Relaxed structures: Si0.0625Ge0.9375/Si0.4375Ge0.5625 on Si0.25Ge0.75(001)

Each layer is strained to the substrate's lattice, and an alloy is one quasirandom cell.

A superlattice of the two layers (72 Ge and 24 Si atoms), relaxed in r2SCAN:
96
Lattice="7.9139 0 0 0 7.9139 0 0 0 33.5295" pbc="T T T"
Ge 3.929 0.018 0.73
Ge 3.963 3.943 0.681
Ge 7.91 3.966 0.671
Ge 0.029 7.907 0.707
Ge 1.976 3.961 2.099
Ge 5.939 3.961 2.109
Si 1.973 7.912 2.117
Ge 5.941 7.911 2.116
Ge 1.974 1.955 3.501
Ge 5.941 1.98 3.528
Ge 5.938 5.935 3.536
Ge 1.977 5.96 3.508
Ge 0.006 1.977 4.945
Ge 3.952 1.976 4.934
Ge 3.951 5.938 4.942
Ge 0.006 5.938 4.955
Ge 0.001 0.007 6.377
Ge 3.956 0.002 6.364
Ge 0.005 3.95 6.373
Ge 3.952 3.955 6.359
Ge 1.985 0.006 7.793
Ge 5.929 0.006 7.793
Ge 1.984 3.951 7.793
Ge 5.929 3.951 7.792
Ge 2.008 1.979 9.227
Ge 5.906 1.975 9.234
Ge 1.98 5.934 9.203
Ge 5.933 5.939 9.21
Ge 0.004 1.974 10.625
Si 3.952 1.977 10.628
Ge 0.005 5.939 10.628
Ge 3.952 5.937 10.629
Ge 3.928 0.03 12.031
Ge 3.953 3.927 12.023
Ge 0.002 3.954 12.039
Ge 0.026 0.003 12.06
Si 1.985 0.007 13.441
Ge 5.926 0.007 13.442
Ge 1.979 3.949 13.462
Ge 5.934 3.949 13.451
Ge 1.981 5.973 14.839
Ge 1.977 1.939 14.859
Ge 5.935 1.973 14.876
Ge 5.931 5.94 14.856
Ge 0.001 1.939 16.297
Ge 3.954 1.97 16.292
Ge 3.953 5.944 16.271
Ge 0.001 5.972 16.277
Ge 0.008 3.96 17.667
Ge 3.949 3.966 17.695
Ge 3.982 7.905 17.714
Si 7.891 7.908 17.697
Ge 1.965 3.979 19.114
Ge 5.949 3.979 19.097
Ge 1.946 7.89 19.081
Si 5.968 7.892 19.068
Si 5.971 5.973 20.442
Ge 5.947 1.939 20.473
Ge 1.969 1.967 20.511
Si 1.946 5.945 20.478
Si 3.968 1.965 21.842
Ge 3.968 5.95 21.79
Si 7.906 5.97 21.811
Si 7.905 1.946 21.872
Ge 3.958 0.017 23.231
Ge 3.989 3.941 23.201
Ge 7.882 3.973 23.173
Si 7.912 7.899 23.201
Ge 1.965 3.979 24.589
Si 5.948 3.978 24.585
Si 1.945 7.892 24.561
Si 5.969 7.891 24.56
Ge 5.975 1.969 25.928
Si 5.945 5.943 25.896
Si 1.969 5.973 25.927
Ge 1.939 1.938 25.96
Ge 3.968 1.964 27.33
Ge 3.967 5.952 27.265
Ge 7.904 5.97 27.296
Si 7.903 1.944 27.356
Si 7.881 0.012 28.709
Ge 7.91 3.942 28.682
Ge 3.96 3.977 28.704
Ge 3.991 7.895 28.741
Ge 1.969 3.983 30.111
Ge 5.945 3.983 30.124
Ge 1.942 7.889 30.088
Si 5.972 7.891 30.102
Ge 5.941 1.942 31.5
Ge 1.974 1.972 31.509
Si 1.943 5.943 31.484
Si 5.974 5.972 31.476
Si 0.002 5.946 32.831
Ge 3.957 5.955 32.809
Si 0.002 1.971 32.872
Si 3.957 1.963 32.863
